Relaxed structures: Zn0.5625Cd0.4375Se0.75Te0.25/Zn0.5625Cd0.4375Te on GaSb(001)

Each layer is strained to the substrate's lattice, and an alloy is one quasirandom cell.

Bulk Zn0.5625Cd0.4375Se0.75Te0.25, strained in its (001) plane (7 Cd, 12 Se, 4 Te and 9 Zn atoms), relaxed in r2SCAN+rVV10:
32
Lattice="8.6394 0 0 0 8.6394 0 0 0 11.4782" pbc="T T T"
Zn 0.103 8.611 0.627
Cd 0.037 4.394 0.657
Cd 4.17 0.034 0.761
Cd 4.272 4.311 0.834
Te 6.611 8.552 2.125
Se 6.536 4.425 2.224
Se 2.085 4.294 2.35
Se 1.969 8.632 2.251
Zn 1.992 2.118 3.627
Zn 6.618 6.42 3.638
Zn 1.998 6.481 3.582
Cd 6.617 2.224 3.682
Te 4.3 6.544 4.909
Te 4.202 2.077 5.087
Se 0.004 6.45 5.057
Se 0.116 2.165 5.224
Zn 0.019 8.58 6.404
Zn 0.03 4.356 6.452
Zn 4.308 8.558 6.553
Cd 4.316 4.384 6.652
Se 6.531 8.54 7.749
Se 2.117 8.525 7.768
Se 1.987 4.432 7.92
Se 6.67 4.416 7.907
Cd 2.124 2.118 9.229
Zn 2.037 6.525 9.196
Zn 6.649 6.536 9.206
Cd 6.544 2.104 9.271
Te 4.319 6.471 10.523
Se 0.043 6.614 10.639
Se 4.313 2.19 10.714
Se 0.035 2.065 10.835

A superlattice of the two layers (22 Cd, 17 Se, 31 Te and 26 Zn atoms), relaxed in r2SCAN:
96
Lattice="8.6394 0 0 0 8.6394 0 0 0 36.6581" pbc="T T T"
Zn 0.142 0.026 0.731
Cd 4.146 0.026 0.812
Cd 0.037 4.312 0.787
Cd 4.24 4.305 0.92
Te 6.603 8.587 2.168
Se 6.506 4.411 2.305
Se 1.981 0.015 2.356
Se 2.082 4.285 2.47
Zn 1.995 2.122 3.74
Zn 6.61 6.437 3.673
Zn 1.991 6.488 3.663
Cd 6.587 2.224 3.778
Te 4.302 6.559 4.962
Se 8.626 6.457 5.113
Te 4.191 2.084 5.19
Se 0.097 2.164 5.298
Zn 0.024 4.361 6.506
Zn 0.008 8.578 6.468
Zn 4.301 8.556 6.618
Cd 4.312 4.411 6.715
Se 2.107 8.527 7.823
Se 6.522 8.542 7.804
Se 1.979 4.433 7.972
Se 6.666 4.418 7.959
Zn 2.031 6.526 9.239
Zn 6.643 6.536 9.244
Cd 2.12 2.121 9.285
Cd 6.526 2.105 9.321
Te 4.316 6.477 10.551
Se 0.033 6.619 10.662
Se 4.307 2.192 10.774
Se 0.02 2.069 10.875
Zn 0.089 8.606 12.127
Cd 0.02 4.409 12.15
Cd 4.181 0.025 12.282
Cd 4.276 4.333 12.347
Te 6.62 8.521 13.648
Se 6.537 4.461 13.737
Se 1.958 8.613 13.727
Se 2.072 4.318 13.823
Zn 1.99 2.122 15.038
Cd 6.64 2.234 15.131
Zn 1.997 6.481 15.084
Zn 6.642 6.418 15.205
Te 4.279 6.545 16.432
Te 4.19 2.075 16.459
Se 0.048 6.442 16.613
Se 0.143 2.174 16.658
Zn 0.048 8.631 17.902
Zn 0.086 4.308 17.969
Zn 4.276 8.621 18.005
Cd 4.245 4.318 18.092
Te 6.505 8.637 19.367
Te 2.136 0.042 19.519
Te 6.613 4.316 19.536
Te 2.028 4.228 19.741
Zn 2.132 2.057 21.204
Cd 6.507 2.094 21.214
Cd 6.514 6.541 21.209
Cd 2.133 6.536 21.29
Te 4.213 2.038 22.811
Te 0.11 2.024 22.865
Te 4.345 6.572 22.971
Te 8.618 6.57 23.03
Zn 4.285 0.035 24.533
Cd 0.047 4.243 24.541
Cd 4.275 4.253 24.511
Zn 0.034 0.033 24.557
Te 6.483 0.124 25.996
Te 2.155 0.007 26.116
Te 6.474 4.216 26.216
Te 2.17 4.323 26.337
Zn 2.152 2.102 27.731
Zn 6.504 2.099 27.725
Zn 2.153 6.548 27.731
Cd 6.514 6.561 27.714
Te 4.331 2.044 29.188
Te 0.004 2.13 29.264
Te 4.228 6.595 29.308
Te 0.113 6.504 29.385
Zn 0.026 4.28 30.805
Cd 4.303 4.278 30.848
Zn 0.034 0.038 30.868
Zn 4.287 0.043 30.866
Te 6.477 0.011 32.309
Te 2.165 0.134 32.418
Te 6.6 4.325 32.411
Te 2.047 4.196 32.473
Cd 2.156 6.495 34.016
Cd 6.502 2.126 34.131
Zn 2.138 2.154 34.106
Cd 6.513 6.531 34.124
Te 4.204 2.197 35.711
Te 0.117 2.079 35.771
Te 4.289 6.453 35.789
Te 0.062 6.576 35.841
